Relaxed structures: P21/c La2SiO5(100) on I41/a CaMoO4(112)

1 cell of La2SiO5(100) on 1 of CaMoO4(112), with [001] along [11-1]; the film is strained by −1.8% and −3.8% in the plane and +3.3% along its normal. The learned potential PET-MAD placed the film on the substrate, for up to three pairs of terminations. DFT then relaxed up to 6 Å on each side of the interface, with the rest of the substrate held and the rest of the film rigid, and the same atoms of each slab alone.

The interface (12 Ca, 24 La, 12 Mo, 108 O and 12 Si atoms), relaxed in r2SCAN+rVV10:
168
Lattice="6.7466 0 0 0 7.3669 0 0 0 60.48" pbc="T T F"
O 0.285 5.673 7.784
O 3.98 5.946 8.662
O 1.812 0.419 8.873
O 4.414 1.514 9.069
Mo 3.428 0.049 9.448
Mo 0.093 5.457 9.448
Ca 6.725 1.691 9.641
Ca 3.581 3.761 9.601
O 5.882 3.93 9.627
O 1.693 5.052 10.152
O 6.147 6.93 10.25
O 2.087 2.25 10.828
O 3.428 7.096 11.22
O 6.048 2.196 11.8
O 3.881 4.05 11.894
O 6.459 5.115 12.327
Ca 2.083 5.545 12.544
Mo 2.087 1.847 12.564
Mo 5.467 3.674 12.6
Ca 5.431 7.329 12.562
O 1.089 0.394 12.792
O 3.683 1.529 13.275
O 1.447 3.289 13.382
O 4.102 5.852 13.925
O 5.434 3.356 14.338
O 1.346 5.91 14.872
O 5.854 0.327 14.982
O 1.703 1.457 15.42
Mo 0.714 0 15.675
Ca 4.087 1.842 15.675
Ca 0.714 3.683 15.675
Mo 4.087 5.525 15.675
O 3.097 4.068 15.929
O 5.693 5.198 16.367
O 3.455 6.983 16.477
O 6.113 2.169 17.011
O 0.698 7.04 17.424
O 3.357 2.226 17.958
O 1.118 4.011 18.068
O 3.714 5.141 18.506
Ca 2.724 0 18.761
Mo 6.098 1.842 18.761
Mo 2.724 3.683 18.761
Ca 6.098 5.525 18.761
O 5.108 0.384 19.015
O 0.958 1.515 19.453
O 5.465 3.299 19.563
O 1.377 5.852 20.097
O 2.709 3.356 20.51
O 3.159 0.302 21.133
O 5.435 5.926 21.075
O 5.738 1.447 21.605
Ca 1.365 1.82 21.8
Ca 4.755 3.737 21.805
Mo 1.417 5.568 21.861
Mo 4.75 7.36 21.876
O 0.434 4.098 22.263
O 3.027 5.242 22.478
O 0.809 7.002 22.691
O 3.425 2.187 23.018
O 4.722 7.053 23.628
O 0.768 2.192 24.063
O 5.216 4.191 24.16
Mo 0.126 3.763 24.643
Mo 3.434 1.819 24.744
O 1.16 5.217 24.747
O 2.501 0.39 25.183
Ca 0.207 0.009 25.257
O 5.053 1.521 25.41
Ca 3.631 5.689 25.406
O 2.877 3.247 25.636
O 6.684 3.434 26.36
O 5.373 6.392 27.048
O 0.707 1.049 27.591
O 2.266 6.215 27.561
La 5.308 1.922 27.824
La 1.886 3.822 27.856
O 4.213 4.159 27.884
Si 1.918 0.234 28.314
Si 5.247 5.359 28.3
O 3.087 1.408 28.427
O 6.57 4.478 28.76
O 4.872 6.018 29.785
O 1.635 7.337 29.945
O 5.403 1.938 30.174
O 2.013 3.73 30.219
La 3.128 1.841 30.951
La 6.503 3.828 31.057
La 6.273 0.089 31.323
La 2.91 5.61 31.308
O 4.053 0.08 32.22
O 0.691 5.629 32.211
O 0.987 2.03 32.294
O 4.351 3.66 32.292
O 6.321 0.518 33.798
O 2.944 5.172 33.798
Si 0.782 1.617 33.871
Si 4.153 4.074 33.872
O 2.012 0.736 34.471
O 5.38 4.957 34.475
La 0.86 5.779 34.689
La 4.236 7.279 34.691
O 0.541 2.833 34.881
O 3.91 2.859 34.883
O 2.638 6.519 36.521
O 6.018 6.544 36.519
La 2.317 2.094 36.711
La 5.693 3.596 36.713
O 4.543 1.271 36.929
O 1.168 4.421 36.927
Si 5.773 0.391 37.532
Si 2.397 5.302 37.529
O 0.232 1.494 37.607
O 3.606 4.202 37.599
O 2.195 5.697 39.11
O 5.57 7.361 39.111
O 2.505 1.946 39.205
O 5.878 3.746 39.203
La 0.297 1.906 40.082
La 3.669 3.786 40.076
La 3.407 0.103 40.41
La 0.033 5.589 40.41
O 1.198 0.061 41.286
O 4.571 5.63 41.282
O 4.88 2.015 41.379
O 1.508 3.677 41.38
O 3.47 0.518 42.886
O 0.094 5.172 42.885
Si 4.679 1.617 42.958
Si 1.303 4.074 42.96
O 5.909 0.736 43.559
O 2.53 4.957 43.562
La 4.757 5.779 43.777
La 1.386 7.279 43.779
O 4.437 2.833 43.968
O 1.06 2.859 43.971
O 3.168 6.544 45.607
O 6.534 6.519 45.608
La 6.213 2.094 45.798
La 2.843 3.596 45.801
O 1.693 1.271 46.017
O 5.065 4.421 46.014
Si 2.923 0.391 46.619
Si 6.294 5.302 46.617
O 4.129 1.494 46.695
O 0.756 4.202 46.686
O 6.09 5.726 48.181
O 2.717 7.331 48.183
O 6.409 1.907 48.278
O 3.035 3.779 48.277
La 4.195 1.96 49.16
La 0.821 3.731 49.153
La 0.567 0.102 49.514
La 3.939 5.588 49.513
O 5.021 0.129 50.39
O 2.11 1.849 50.444
O 5.484 3.843 50.441
O 1.648 5.556 50.389
O 0.514 0.57 51.956
O 3.885 5.115 51.956
Si 1.808 1.591 52.079
Si 5.181 4.096 52.075
La 5.092 0.301 52.691
O 4.958 2.646 52.7
O 1.585 3.038 52.711
La 1.717 5.388 52.689
O 2.835 0.535 52.791
O 6.208 5.152 52.787

The strained slab of P21/c La2SiO5(100) alone (24 La, 60 O and 12 Si atoms), relaxed in r2SCAN+rVV10:
96
Lattice="6.7466 0 0 0 7.3669 0 0 0 38.4" pbc="T T F"
O 0.828 1.44 6.626
O 4.201 4.203 6.622
O 2.065 6.3 6.71
O 5.437 6.71 6.703
La 5.314 1.691 6.766
La 1.941 3.951 6.767
Si 5.221 5.264 7.348
Si 1.849 0.38 7.352
O 3.137 1.417 7.47
O 6.509 4.227 7.468
O 1.542 0.131 8.987
O 4.913 5.515 8.982
O 5.368 1.854 9.066
O 1.995 3.791 9.066
La 3.085 1.887 9.926
La 6.457 3.759 9.924
La 6.207 0.03 10.292
La 2.833 5.617 10.291
O 3.988 0.083 11.154
O 0.613 5.562 11.153
O 0.936 2.018 11.254
O 4.31 3.63 11.256
O 6.269 0.497 12.754
Si 0.731 1.596 12.827
Si 4.101 4.053 12.828
O 2.893 5.151 12.754
O 1.961 0.715 13.427
O 5.329 4.936 13.431
La 0.809 5.758 13.646
La 4.185 7.257 13.647
O 0.489 2.812 13.837
O 3.859 2.838 13.84
O 2.586 6.498 15.477
O 5.966 6.523 15.475
La 2.265 2.073 15.667
La 5.642 3.575 15.669
O 4.491 1.25 15.886
O 1.117 4.4 15.883
Si 5.722 0.37 16.488
Si 2.346 5.281 16.485
O 0.181 1.473 16.563
O 3.554 4.181 16.555
O 2.144 5.676 18.066
O 5.518 7.34 18.068
O 2.454 1.925 18.162
O 5.827 3.724 18.16
La 0.246 1.885 19.039
La 3.618 3.765 19.032
La 3.356 0.081 19.366
La 6.728 5.567 19.367
O 1.146 0.04 20.242
O 4.519 5.609 20.238
O 4.828 1.994 20.335
O 1.457 3.656 20.336
O 3.419 0.497 21.842
O 0.043 5.151 21.842
Si 4.628 1.596 21.915
Si 1.251 4.053 21.916
O 5.858 0.715 22.515
O 2.479 4.936 22.519
La 4.705 5.758 22.733
La 1.335 7.257 22.735
O 1.008 2.838 22.927
O 4.386 2.812 22.925
O 3.116 6.523 24.563
O 6.483 6.498 24.564
La 6.162 2.073 24.755
La 2.792 3.575 24.757
O 1.641 1.25 24.973
O 5.014 4.4 24.971
Si 2.872 0.37 25.576
O 0.704 4.181 25.643
Si 6.243 5.281 25.573
O 4.077 1.473 25.651
O 6.039 5.705 27.138
O 2.666 7.31 27.139
O 6.358 1.885 27.234
O 2.984 3.758 27.233
La 4.144 1.939 28.116
La 0.769 3.71 28.109
La 0.516 0.081 28.47
La 3.888 5.567 28.47
O 4.97 0.108 29.346
O 1.596 5.535 29.345
O 2.059 1.828 29.4
O 5.433 3.822 29.397
O 0.463 0.549 30.912
O 3.834 5.094 30.912
Si 1.757 1.57 31.035
Si 5.129 4.075 31.031
La 5.04 0.28 31.647
La 1.666 5.366 31.645
O 2.784 0.514 31.747
O 4.906 2.625 31.657
O 1.534 3.016 31.667
O 6.157 5.13 31.744
